Relaxed surfaces of RuN (F-43m)

Miller indices refer to the conventional cell with roughly a = 4.5 Å. A slab's termination, or an adsorbate's site, needn't be the most stable one. Unless it was free, the lattice is the bulk crystal's, which may come from another functional.

A (111) slab (6 N and 6 Ru atoms), relaxed in r2SCAN with the first 4 atoms held:
12
Lattice="3.2 0 0 -1.6 2.7713 0 0 0 28.1372" pbc="T T F"
N 0 1.848 12.436
Ru 1.6 0.924 13.089
N 1.6 0.924 15.048
Ru 0 0 15.702
N 1.6 0.924 7.352
Ru 0 0 7.902
N 0 0 9.869
Ru 0 1.848 10.476
N 0 0 17.651
Ru 0 1.848 18.355
N 0 1.848 20.35
Ru 1.6 0.924 20.676

A (110) slab (10 N and 10 Ru atoms), relaxed in r2SCAN with the first 8 atoms held:
20
Lattice="3.2 0 0 0 4.5255 0 0 0 28.8201" pbc="T T F"
Ru 1.6 2.263 12.01
N 0 3.394 12.01
Ru 0 0 13.61
N 1.6 1.131 13.61
Ru 1.6 2.263 15.21
N 0 3.394 15.21
Ru 0 0 16.81
N 1.6 1.131 16.81
N 1.6 0.872 7.144
Ru 0 0.006 7.686
Ru 1.6 2.105 8.58
N 0 3.205 9.021
N 1.6 1.212 10.374
Ru 0 0.115 10.48
Ru 1.6 2.378 18.34
N 0 3.475 18.446
N 1.6 0.942 19.799
Ru 0 4.368 20.24
Ru 1.6 2.269 21.134
N 0 3.135 21.676

A (331) slab (15 N and 15 Ru atoms), relaxed in r2SCAN with the first 12 atoms held:
30
Lattice="3.2 0 0 1.6 6.9743 0 0 0 29.2147" pbc="T T F"
Ru 1.6 3.304 11.622
N 0 0 12.401
Ru 3.2 5.873 12.661
N 1.6 2.569 13.439
Ru 3.2 1.468 13.699
N 3.2 5.139 14.478
Ru 1.6 4.038 14.737
N 3.2 0.734 15.516
Ru 3.2 6.607 15.775
N 1.6 3.304 16.554
Ru 3.2 2.202 16.814
N 3.2 5.873 17.592
N 1.6 0.958 7.209
Ru 3.2 0.203 7.777
N 3.2 3.509 8.226
Ru 1.6 2.478 8.553
Ru 3.2 4.932 9.444
N 1.6 6.103 9.392
N 1.6 1.801 10.367
Ru 3.2 0.714 10.572
N 3.2 4.401 11.378
Ru 1.6 4.781 17.857
N 3.2 1.428 18.613
Ru 1.6 0.323 18.969
N 1.6 3.846 19.604
Ru 3.2 2.806 20.073
Ru 1.6 5.45 20.652
N 3.2 6.47 20.78
Ru 1.6 1.135 21.726
N 3.2 2.135 21.869
